Relaxed structures: P21 HfZrO4(001) [ferroelectric hafnia (100)] on R3m Sb2TeSe2(0001)

3 cells of HfZrO4(001) on 5 of Sb2TeSe2(0001), with [110] along [10-10]; the film is strained by −0.2% and −4.0% in the plane and +1.8% along its normal. The learned potential PET-MAD placed the film on the substrate, for up to three pairs of terminations. DFT then relaxed up to 6 Å on each side of the interface, with the rest of the substrate held and the rest of the film rigid, and the same atoms of each slab alone.

The strained slab of P21 HfZrO4(001) [ferroelectric hafnia (100)] alone (24 Hf, 96 O and 24 Zr atoms), relaxed in r2SCAN+rVV10:
144
Lattice="0 7.1247 0 -10.2837 -3.5624 0 0 0 34.56" pbc="T T F"
O -7.132 -0.686 6.838
O -3.704 2.877 6.838
O -0.276 6.439 6.838
O -3.618 -0.507 7.014
O -7.046 3.056 7.014
O -0.191 3.056 7.014
Hf -5.441 -0.62 7.82
Hf -8.868 2.943 7.82
Hf -2.013 2.942 7.82
Hf -8.768 -0.637 7.995
Hf -1.912 -0.637 7.995
Hf -5.34 2.925 7.995
O -8.455 1.227 8.673
O -1.6 1.227 8.674
O -5.028 4.79 8.674
O -8.766 -2.503 8.935
O -5.338 1.06 8.935
O -1.91 4.622 8.936
O -7.034 -0.734 9.469
O -3.606 2.828 9.469
O -0.178 6.39 9.469
O -10.062 -0.516 9.833
O -3.207 -0.516 9.833
O -6.635 3.047 9.833
Zr -7.09 1.081 10.421
Zr -0.234 1.081 10.421
Zr -3.662 4.643 10.421
Zr -7.167 -2.358 10.739
Zr -3.739 1.205 10.739
Zr -0.311 4.767 10.739
O -5.276 -1.752 11.335
O -8.704 1.811 11.335
O -1.848 1.811 11.335
O -8.987 -2.283 11.798
O -5.559 1.28 11.798
O -2.131 4.842 11.798
O -7.286 -0.489 12.069
O -3.858 3.073 12.069
O -0.431 6.636 12.069
O -3.544 0.053 12.575
O -6.972 3.616 12.575
O -0.116 3.615 12.575
Hf -5.473 -0.577 13.104
Hf -8.901 2.985 13.104
Hf -2.045 2.985 13.104
Hf -8.785 -0.732 13.456
Hf -5.357 2.83 13.456
Hf -1.929 6.393 13.456
O -8.197 1.291 13.95
O -1.341 1.291 13.95
O -4.769 4.853 13.95
O -8.708 -2.579 14.505
O -5.28 0.984 14.505
O -1.852 4.546 14.505
O -6.992 -0.798 14.686
O -3.564 2.765 14.686
O -0.136 6.327 14.686
O -9.889 -0.486 15.252
O -3.033 -0.486 15.252
O -6.461 3.076 15.252
Zr -7.081 1.048 15.761
Zr -0.225 1.048 15.761
Zr -3.653 4.611 15.761
Zr -7.191 -2.366 16.111
Zr -3.763 1.196 16.111
Zr -0.335 4.759 16.111
O -5.256 -1.694 16.645
O -8.684 1.869 16.645
O -1.828 1.869 16.645
O -9.007 -2.279 17.213
O -5.579 1.284 17.213
O -2.151 4.846 17.213
O -7.293 -0.497 17.371
O -3.865 3.065 17.371
O -0.437 6.628 17.371
O -3.543 0.052 17.917
O -6.971 3.615 17.917
O -0.115 3.615 17.917
Hf -5.472 -0.578 18.445
Hf -8.9 2.985 18.445
Hf -2.045 2.985 18.445
Hf -8.784 -0.733 18.798
Hf -5.356 2.829 18.798
Hf -1.928 6.392 18.798
O -8.196 1.29 19.291
O -1.34 1.29 19.291
O -4.768 4.853 19.291
O -8.707 -2.58 19.846
O -5.279 0.983 19.846
O -1.851 4.545 19.846
O -6.991 -0.799 20.027
O -3.563 2.764 20.027
O -0.135 6.326 20.027
O -9.888 -0.487 20.594
O -3.032 -0.487 20.594
O -6.46 3.075 20.594
Zr -7.08 1.048 21.102
Zr -0.224 1.048 21.102
Zr -3.652 4.61 21.102
Zr -7.19 -2.367 21.452
Zr -3.762 1.196 21.452
Zr -0.334 4.758 21.452
O -5.255 -1.694 21.987
O -8.683 1.868 21.987
O -1.828 1.868 21.987
O -8.993 -2.274 22.504
O -5.566 1.288 22.504
O -2.138 4.85 22.504
O -7.277 -0.492 22.785
O -3.849 3.07 22.785
O -0.421 6.632 22.785
O -3.556 -0.015 23.222
O -6.984 3.548 23.222
O -0.128 3.548 23.222
Hf -5.453 -0.557 23.813
Hf -8.881 3.005 23.813
Hf -2.025 3.005 23.813
Hf -8.791 -0.688 24.146
Hf -5.363 2.874 24.146
Hf -1.935 6.436 24.146
O -8.409 1.284 24.745
O -1.553 1.284 24.745
O -4.981 4.846 24.745
O -8.722 -2.513 25.076
O -5.294 1.049 25.076
O -1.866 4.612 25.076
O -7.047 -0.691 25.584
O -3.619 2.871 25.584
O -0.191 6.434 25.584
O -10.12 -0.556 25.883
O -3.264 -0.556 25.883
O -6.692 3.007 25.883
Zr -7.037 1.151 26.577
Zr -0.181 1.151 26.577
Zr -3.609 4.713 26.577
Zr -7.119 -2.382 26.72
Zr -3.691 1.18 26.72
Zr -0.263 4.743 26.72
O -8.738 1.291 27.587
O -1.882 1.291 27.587
O -5.31 4.854 27.587
O -8.804 -2.46 27.732
O -5.376 1.103 27.732
O -1.948 4.665 27.732

The interface (24 Hf, 96 O, 30 Sb, 30 Se, 15 Te and 24 Zr atoms), relaxed in r2SCAN+rVV10:
219
Lattice="0 7.1247 0 -10.2837 -3.5624 0 0 0 64" pbc="T T F"
Se -10.279 -1.188 6.878
Se -6.165 -1.188 6.878
Se -8.222 2.375 6.878
Se -4.108 2.375 6.878
Se -2.052 5.937 6.878
Sb -8.225 0 8.373
Sb -4.111 -0.001 8.373
Sb -10.281 3.562 8.373
Sb -6.168 3.562 8.373
Sb -2.054 3.562 8.373
Se -8.221 -2.373 10.204
Se -10.278 1.19 10.204
Se -6.165 1.19 10.204
Se -2.051 1.19 10.204
Se -4.108 4.752 10.204
Sb -6.17 -1.187 12.053
Sb -8.227 2.375 12.053
Sb -4.114 2.375 12.053
Sb 0 2.375 12.053
Sb -2.057 5.937 12.053
Te -8.227 0 13.822
Te -4.114 0 13.822
Te 0 0 13.822
Te -6.17 3.562 13.822
Te -2.057 3.562 13.822
Se -8.227 -2.375 16.81
Se -6.17 1.188 16.81
Se -2.057 1.187 16.81
Se -4.114 4.75 16.81
Se 0 4.75 16.81
Sb -6.17 -1.187 18.317
Sb -8.227 2.375 18.317
Sb -4.114 2.375 18.317
Sb 0 2.375 18.317
Sb -2.057 5.937 18.317
Se -8.227 0 20.124
Se -4.114 0 20.124
Se 0 0 20.124
Se -6.17 3.562 20.124
Se -2.057 3.562 20.124
Sb -8.227 -2.375 21.971
Sb -6.17 1.188 21.971
Sb -2.057 1.187 21.971
Sb -4.114 4.75 21.971
Sb 0 4.75 21.971
Te -6.17 -1.187 23.741
Te -8.227 2.375 23.741
Te -4.114 2.375 23.741
Te 0 2.375 23.741
Te -2.057 5.937 23.741
Se -8.227 0 26.729
Se -4.114 0 26.729
Se 0 0 26.729
Se -6.17 3.562 26.729
Se -2.057 3.562 26.729
Sb -8.227 -2.375 28.236
Sb -6.17 1.188 28.236
Sb -2.057 1.187 28.236
Sb -4.114 4.75 28.236
Sb 0 4.75 28.236
Se -6.143 -1.207 30.059
Se -8.223 2.388 30.064
Se -4.111 2.379 30.076
Se -0.008 2.386 30.065
Se -2.083 5.925 30.065
Sb -8.228 -0.031 31.911
Sb -4.111 -0.036 31.911
Sb -10.282 3.528 31.902
Sb -6.184 3.519 31.896
Sb -2.034 3.513 31.881
Te -8.265 -2.39 33.642
Te -10.239 1.169 33.645
Te -6.176 1.17 33.691
Te -2.054 1.174 33.682
Te -4.108 4.74 33.652
O -7.674 -0.601 36.241
O -4.3 2.795 36.235
O -0.832 6.35 36.229
O -0.6 2.946 36.443
O -7.506 3.115 36.412
O -4.013 -0.568 36.452
Zr -0.788 1.012 37.119
Zr -7.598 1.197 37.091
Zr -4.209 4.606 37.095
Zr -7.668 -2.271 37.402
Zr -4.22 1.158 37.413
Zr -0.782 4.693 37.403
O -5.801 -1.95 38.067
O -9.223 1.591 38.076
O -2.377 1.588 38.089
O -2.641 4.718 38.338
O -9.513 -2.372 38.376
O -6.075 1.194 38.385
O -7.764 -0.612 38.89
O -4.346 2.971 38.864
O -0.914 6.514 38.854
O -7.513 3.457 39.225
O -4.085 -0.111 39.258
O -0.659 3.467 39.256
Hf -5.981 -0.639 39.849
Hf -9.405 2.929 39.828
Hf -2.562 2.927 39.835
Hf -9.307 -0.74 40.182
Hf -2.443 -0.735 40.179
Hf -5.885 2.821 40.171
O -8.763 1.241 40.705
O -1.907 1.238 40.706
O -5.345 4.795 40.709
O -9.24 -2.606 41.168
O -5.814 0.959 41.172
O -2.39 4.524 41.162
O -7.513 -0.826 41.479
O -4.082 2.733 41.468
O -0.655 6.296 41.469
O -3.559 -0.525 41.99
O -6.987 3.037 41.99
O -0.131 3.037 41.99
Zr -7.607 1.009 42.498
Zr -0.751 1.009 42.498
Zr -4.179 4.572 42.498
Zr -7.717 -2.405 42.849
Zr -4.289 1.157 42.849
Zr -0.861 4.719 42.849
O -5.783 -1.733 43.383
O -9.21 1.829 43.383
O -2.355 1.829 43.383
O -9.533 -2.318 43.95
O -6.105 1.244 43.95
O -2.677 4.807 43.95
O -7.819 -0.536 44.108
O -4.391 3.026 44.108
O -0.963 6.588 44.108
O -4.069 0.013 44.654
O -7.497 3.575 44.654
O -0.641 3.575 44.654
Hf -5.999 -0.617 45.182
Hf -9.427 2.945 45.182
Hf -2.571 2.945 45.182
Hf -9.31 -0.772 45.535
Hf -2.454 -0.772 45.535
Hf -5.882 2.79 45.535
O -8.723 1.251 46.029
O -1.867 1.251 46.029
O -5.295 4.813 46.029
O -9.233 -2.619 46.583
O -5.805 0.943 46.583
O -2.377 4.506 46.583
O -7.517 -0.838 46.765
O -4.089 2.724 46.765
O -0.661 6.287 46.765
O -3.558 -0.526 47.331
O -6.986 3.036 47.331
O -0.13 3.036 47.331
Zr -7.606 1.008 47.84
Zr -0.751 1.008 47.84
Zr -4.178 4.571 47.84
Zr -7.716 -2.406 48.19
Zr -4.288 1.156 48.19
Zr -0.861 4.719 48.19
O -5.782 -1.734 48.724
O -9.21 1.829 48.724
O -2.354 1.829 48.724
O -9.532 -2.319 49.291
O -6.104 1.243 49.291
O -2.676 4.806 49.291
O -7.818 -0.537 49.449
O -4.39 3.025 49.449
O -0.962 6.587 49.449
O -4.069 0.012 49.996
O -7.497 3.574 49.996
O -0.641 3.574 49.996
Hf -5.998 -0.618 50.524
Hf -9.426 2.944 50.524
Hf -2.57 2.944 50.524
Hf -9.309 -0.773 50.877
Hf -2.454 -0.773 50.877
Hf -5.882 2.789 50.877
O -1.866 1.25 51.37
O -8.722 1.25 51.37
O -5.294 4.812 51.37
O -9.223 -2.614 51.881
O -5.795 0.948 51.881
O -2.367 4.511 51.881
O -7.52 -0.825 52.179
O -4.092 2.738 52.179
O -0.664 6.3 52.179
O -3.595 -0.555 52.659
O -7.023 3.007 52.659
O -0.167 3.007 52.659
Zr -7.599 1.035 53.204
Zr -0.743 1.035 53.204
Zr -4.171 4.597 53.204
Zr -7.696 -2.428 53.525
Zr -4.268 1.134 53.525
Zr -0.84 4.697 53.525
O -5.808 -1.883 54.151
O -9.236 1.679 54.151
O -2.38 1.679 54.151
O -9.47 -2.426 54.51
O -6.042 1.136 54.51
O -2.614 4.699 54.51
O -7.784 -0.602 55.038
O -4.356 2.961 55.038
O -0.928 6.523 55.038
O -4.088 -0.24 55.303
O -7.516 3.322 55.303
O -0.66 3.322 55.303
Hf -5.933 -0.579 55.983
Hf -9.361 2.983 55.983
Hf -2.505 2.983 55.983
Hf -9.332 -0.68 56.27
Hf -2.476 -0.68 56.27
Hf -5.904 2.883 56.27
O -9.232 1.225 56.953
O -2.377 1.225 56.953
O -5.805 4.788 56.953
O -9.402 -2.473 57.136
O -5.974 1.09 57.136
O -2.546 4.652 57.136

The strained slab of P21 HfZrO4(001) [ferroelectric hafnia (100)] alone (24 Hf, 96 O and 24 Zr atoms), relaxed in r2SCAN+rVV10:
144
Lattice="0 7.1247 0 -10.2837 -3.5624 0 0 0 34.56" pbc="T T F"
O -0.723 6.325 6.799
O -7.311 0.526 6.922
O -4.149 -0.693 6.952
O -7.986 4.064 6.992
O -5.149 2.759 7.1
O -10.107 -0.783 7.216
Zr -7.997 -1.186 7.715
Zr -7.277 2.344 7.82
Zr -4.429 4.581 7.817
Zr -0.606 0.851 7.861
Zr -0.561 4.657 7.925
Zr -4.319 0.953 7.984
O -2.409 1.58 8.39
O -2.509 4.428 8.443
O -6.055 -1.743 8.595
O -9.099 1.84 8.609
O -5.939 1.259 9.239
O -9.53 -2.324 9.303
O -0.946 6.422 9.438
O -4.328 3.22 9.531
O -7.859 -0.422 9.585
O -4.035 -0.342 9.719
O -7.429 3.293 9.806
O -0.588 3.577 9.833
Hf -2.486 3.026 10.296
Hf -6.04 -0.635 10.44
Hf -9.354 2.912 10.439
Hf -9.333 -0.805 10.863
Hf -2.424 -0.642 10.852
Hf -5.818 2.782 10.866
O -1.874 1.315 11.224
O -8.803 1.251 11.398
O -5.382 4.824 11.369
O -2.399 4.554 11.677
O -9.204 -2.66 11.886
O -5.761 0.912 11.86
O -7.533 -0.823 12.099
O -4.039 2.737 12.107
O -0.691 6.327 12.111
O -3.552 -0.519 12.622
O -6.98 3.043 12.622
O -0.124 3.043 12.622
Zr -7.6 1.015 13.131
Zr -0.745 1.015 13.131
Zr -4.172 4.577 13.131
Zr -7.71 -2.399 13.481
Zr -4.282 1.163 13.481
Zr -0.854 4.725 13.481
O -5.776 -1.727 14.015
O -9.204 1.835 14.015
O -2.348 1.835 14.015
O -9.526 -2.312 14.582
O -6.098 1.25 14.582
O -2.67 4.813 14.582
O -7.812 -0.53 14.741
O -4.384 3.032 14.741
O -0.956 6.594 14.741
O -4.062 0.019 15.287
O -7.49 3.581 15.287
O -0.635 3.581 15.287
Hf -5.992 -0.611 15.815
Hf -9.42 2.951 15.815
Hf -2.564 2.951 15.815
Hf -9.303 -0.766 16.168
Hf -2.448 -0.766 16.168
Hf -5.875 2.796 16.168
O -8.716 1.257 16.662
O -1.86 1.257 16.662
O -5.288 4.819 16.662
O -9.226 -2.613 17.216
O -5.798 0.949 17.216
O -2.37 4.512 17.216
O -7.51 -0.832 17.397
O -4.082 2.73 17.397
O -0.655 6.293 17.397
O -3.551 -0.52 17.964
O -6.979 3.042 17.964
O -0.123 3.042 17.964
Zr -7.599 1.014 18.472
Zr -0.744 1.014 18.472
Zr -4.172 4.577 18.472
Zr -7.709 -2.4 18.822
Zr -4.282 1.162 18.822
Zr -0.854 4.725 18.822
O -5.775 -1.728 19.357
O -9.203 1.835 19.357
O -2.347 1.835 19.357
O -9.525 -2.313 19.924
O -6.097 1.249 19.924
O -2.67 4.812 19.924
O -7.811 -0.531 20.082
O -4.383 3.031 20.082
O -0.956 6.593 20.082
O -4.062 0.018 20.628
O -7.49 3.581 20.628
O -0.634 3.58 20.628
Hf -5.991 -0.612 21.156
Hf -9.419 2.95 21.156
Hf -2.563 2.95 21.156
Hf -9.303 -0.767 21.509
Hf -2.447 -0.767 21.509
Hf -5.875 2.795 21.509
O -8.715 1.256 22.003
O -1.859 1.256 22.003
O -5.287 4.818 22.003
O -9.216 -2.608 22.514
O -5.788 0.954 22.514
O -2.36 4.517 22.514
O -7.513 -0.819 22.811
O -4.085 2.744 22.811
O -0.657 6.306 22.811
O -3.588 -0.549 23.292
O -7.016 3.013 23.292
O -0.16 3.013 23.292
Zr -7.592 1.041 23.837
Zr -0.736 1.041 23.837
Zr -4.164 4.603 23.837
Zr -7.689 -2.422 24.157
Zr -4.261 1.14 24.157
Zr -0.833 4.702 24.157
O -5.801 -1.877 24.784
O -9.229 1.685 24.784
O -2.373 1.685 24.784
O -9.463 -2.42 25.143
O -6.035 1.142 25.143
O -2.607 4.705 25.143
O -7.777 -0.596 25.67
O -4.349 2.967 25.67
O -0.921 6.529 25.67
O -4.081 -0.234 25.935
O -7.509 3.328 25.935
O -0.653 3.328 25.935
Hf -5.926 -0.573 26.615
Hf -9.354 2.989 26.615
Hf -2.498 2.989 26.615
Hf -9.325 -0.674 26.903
Hf -2.469 -0.674 26.903
Hf -5.897 2.889 26.903
O -9.226 1.231 27.585
O -2.37 1.231 27.585
O -5.798 4.794 27.585
O -9.395 -2.467 27.768
O -5.967 1.096 27.768
O -2.539 4.658 27.768
